Relaxed surfaces of NiTeO4 (P21/c)

Miller indices refer to the conventional cell with roughly a = 6.1 Å, b = 4.7 Å, c = 5.6 Å, beta = 123.4°. A slab's termination, or an adsorbate's site, needn't be the most stable one. Unless it was free, the lattice is the bulk crystal's, which may come from another functional.

A (011) slab (16 Ni, 64 O and 16 Te atoms), relaxed in r2SCAN+U:
96
Lattice="7.262 0 0 -2.092 11.0692 0 0 0 26.7602" pbc="T T F"
O 2.775 5.487 7.072
O -1.902 11.021 7.072
O 1.181 2.655 7.196
O 3.766 8.19 7.196
O 0.063 5.11 8.236
O 2.648 10.645 8.236
Te 0.614 1.277 8.268
O 6.02 2.151 8.257
O 3.759 3.126 8.313
Ni 1.927 4.141 8.313
Te 3.199 6.811 8.268
O 1.343 7.685 8.257
O -0.918 8.661 8.312
Ni 4.512 9.676 8.313
O 2.51 0.564 8.534
O 5.095 6.098 8.534
Te 4.283 1.354 8.591
Ni 5.541 4.109 8.556
Te -0.394 6.889 8.591
Ni 0.864 9.643 8.556
O 0.002 0.106 9.637
O 2.587 5.641 9.637
O 1.151 2.736 9.713
O 3.736 8.271 9.713
O 4.426 1.36 10.477
O -0.251 6.895 10.477
O 5.508 4.041 10.555
O 0.831 9.575 10.555
Te 1.285 2.762 11.628
O 3.118 3.526 11.59
Te 3.87 8.297 11.628
O -1.559 9.06 11.59
Ni 7.259 0.003 11.665
O 1.793 0.965 11.73
O 0.784 4.562 11.716
Ni 2.582 5.538 11.666
O 4.378 6.5 11.73
O 3.369 10.097 11.716
Te 4.932 2.788 11.829
Ni 6.202 5.529 11.801
Te 0.255 8.323 11.828
Ni 1.525 11.064 11.801
O 6.731 2.001 11.869
O 2.054 7.535 11.869
O 4.321 1.48 12.996
O -0.356 7.014 12.996
O 5.416 4.159 13.103
O 0.739 9.693 13.103
O 1.44 2.773 13.658
O 4.025 8.308 13.658
O 2.534 5.452 13.764
O 5.119 10.987 13.764
Te 1.924 4.144 14.932
O 0.124 4.931 14.891
Te 4.509 9.678 14.932
O 2.709 10.466 14.891
O 2.477 0.432 15.03
Ni 0.653 1.403 14.959
O 6.072 2.37 15.044
O 5.062 5.967 15.03
Ni 3.238 6.937 14.959
O 1.395 7.904 15.044
Ni 4.274 1.394 15.095
Te 5.57 4.17 15.132
Ni -0.403 6.928 15.095
Te 0.893 9.704 15.132
O 3.738 3.406 15.17
O -0.939 8.941 15.17
O 1.348 2.891 16.205
O 3.933 8.426 16.205
O 7.106 0.037 16.283
O 2.429 5.572 16.283
O 5.704 4.196 17.047
O 1.027 9.73 17.047
O 4.268 1.291 17.123
O -0.409 6.826 17.123
Te 7.249 0.043 18.169
O 1.761 0.834 18.226
Ni 1.314 2.823 18.204
Te 2.572 5.578 18.169
O 4.346 6.368 18.226
Ni 3.9 8.358 18.204
Ni 4.929 2.791 18.447
O 3.097 3.806 18.448
Ni 0.252 8.325 18.447
O -1.58 9.34 18.448
Te 3.656 0.121 18.493
O 6.792 1.821 18.524
O 0.836 4.781 18.504
Te -1.021 5.655 18.493
O 2.115 7.356 18.524
O 3.421 10.316 18.504
O 5.674 4.276 19.565
O 0.997 9.811 19.564
O 4.08 1.445 19.688
O -0.596 6.98 19.688

A (001) slab (12 Ni, 48 O and 12 Te atoms), relaxed in r2SCAN+U:
72
Lattice="4.661 0 0 0 12.217 0 0 0 27.6037" pbc="T T F"
O 0.628 1.692 6.999
O 0.628 7.8 6.999
O 0.896 4.533 7.083
O 0.896 10.641 7.082
Ni 0.068 0.023 8.015
Te 0.112 3.145 8.01
Ni 0.068 6.132 8.015
Te 0.113 9.254 8.01
O 3.613 1.614 8.813
O 3.659 4.48 8.76
O 3.613 7.723 8.813
O 3.659 10.588 8.76
O 1.477 0.12 9.462
O 1.296 2.989 9.528
O 1.477 6.229 9.462
O 1.296 9.098 9.528
Te 2.383 1.519 10.317
Ni 2.347 4.579 10.315
Te 2.383 7.628 10.317
Ni 2.347 10.687 10.315
O 3.394 0.05 11.145
O 3.393 6.159 11.145
O 3.217 2.946 11.185
O 3.217 9.055 11.185
O 1.068 1.442 11.811
O 0.889 4.676 11.779
O 1.068 7.551 11.811
O 0.889 10.784 11.779
Ni 0.034 3.036 12.64
Te 0.038 6.092 12.641
Ni 0.034 9.145 12.64
Te 0.038 12.201 12.641
O 3.837 1.396 13.499
O 3.671 4.629 13.474
O 3.837 7.505 13.499
O 3.671 10.738 13.474
O 1.507 3.138 14.105
O 1.34 6.013 14.129
O 1.507 9.247 14.105
O 1.34 12.122 14.129
Ni 2.365 1.498 14.964
Te 2.369 4.551 14.962
Ni 2.365 7.607 14.964
Te 2.369 10.659 14.962
O 3.399 3.092 15.793
O 3.219 5.967 15.824
O 3.399 9.2 15.793
O 3.219 12.075 15.824
O 0.886 1.588 16.419
O 0.886 7.696 16.419
O 1.063 4.484 16.458
O 1.063 10.592 16.458
Te 0.052 3.015 17.286
Ni 0.016 6.064 17.289
Te 0.052 9.124 17.286
Ni 0.016 12.173 17.289
O 3.626 1.545 18.076
O 3.808 4.414 18.142
O 3.626 7.653 18.075
O 3.808 10.523 18.142
O 1.328 0.055 18.844
O 1.283 2.92 18.79
O 1.328 6.163 18.844
O 1.283 9.029 18.79
Te 2.443 1.389 19.593
Ni 2.398 4.511 19.589
Te 2.443 7.498 19.593
Ni 2.398 10.619 19.589
O 3.226 0.002 20.521
O 3.226 6.11 20.521
O 2.958 2.842 20.605
O 2.958 8.951 20.604

A (010) slab (12 Ni, 48 O and 12 Te atoms), relaxed in r2SCAN+U:
72
Lattice="5.5688 0 0 1.1731 10.1884 0 0 0 27.954" pbc="T T F"
O 3.147 3.357 7.097
O 6.518 8.451 7.097
O 1.44 1.031 7.165
O 4.811 6.125 7.165
Te 1.831 2.561 8.115
Te 5.202 7.656 8.115
Ni 3.414 5.041 8.187
Ni 1.216 10.135 8.186
O 1.629 4.259 8.933
O 5 9.353 8.932
O 5.697 1.838 9.084
O 3.499 6.933 9.084
O 2.94 1.785 9.49
O 6.311 6.879 9.49
O 4.489 4.221 9.682
O 2.291 9.315 9.682
Te 4.516 2.52 10.468
Ni 0.585 5.079 10.491
Te 2.318 7.614 10.468
Ni 3.956 10.173 10.491
O 4.441 0.855 11.308
O 2.244 5.949 11.308
O 0.452 3.274 11.48
O 3.823 8.368 11.48
O 3.235 3.261 11.805
O 1.037 8.355 11.805
O 1.654 0.86 11.973
O 5.025 5.954 11.973
Te 1.717 2.523 12.813
Ni 3.392 5.067 12.805
Te 5.088 7.617 12.813
Ni 1.194 10.162 12.805
O 1.76 4.186 13.652
O 5.13 9.281 13.652
O 5.758 1.773 13.812
O 3.56 6.867 13.812
O 2.973 1.773 14.142
O 6.344 6.867 14.142
O 4.544 4.186 14.302
O 2.346 9.281 14.302
Te 4.501 2.523 15.141
Ni 0.608 5.067 15.149
Te 2.304 7.617 15.141
Ni 3.979 10.162 15.149
O 4.438 0.86 15.981
O 2.241 5.954 15.981
O 0.451 3.261 16.148
O 3.822 8.355 16.149
O 3.237 3.274 16.474
O 1.039 8.368 16.474
O 1.657 0.855 16.646
O 5.028 5.949 16.646
Te 1.732 2.52 17.486
Ni 3.369 5.079 17.463
Te 5.103 7.614 17.486
Ni 1.171 10.173 17.463
O 1.704 4.221 18.272
O 5.075 9.315 18.272
O 5.725 1.785 18.464
O 3.527 6.879 18.464
O 2.912 1.838 18.87
O 6.283 6.932 18.87
O 4.414 4.259 19.022
O 2.216 9.353 19.021
Te 4.615 2.561 19.839
Ni 0.63 5.041 19.768
Te 2.417 7.656 19.839
Ni 4.001 10.135 19.767
O 4.225 1.031 20.789
O 2.027 6.125 20.789
O 5.932 3.357 20.857
O 3.734 8.451 20.857
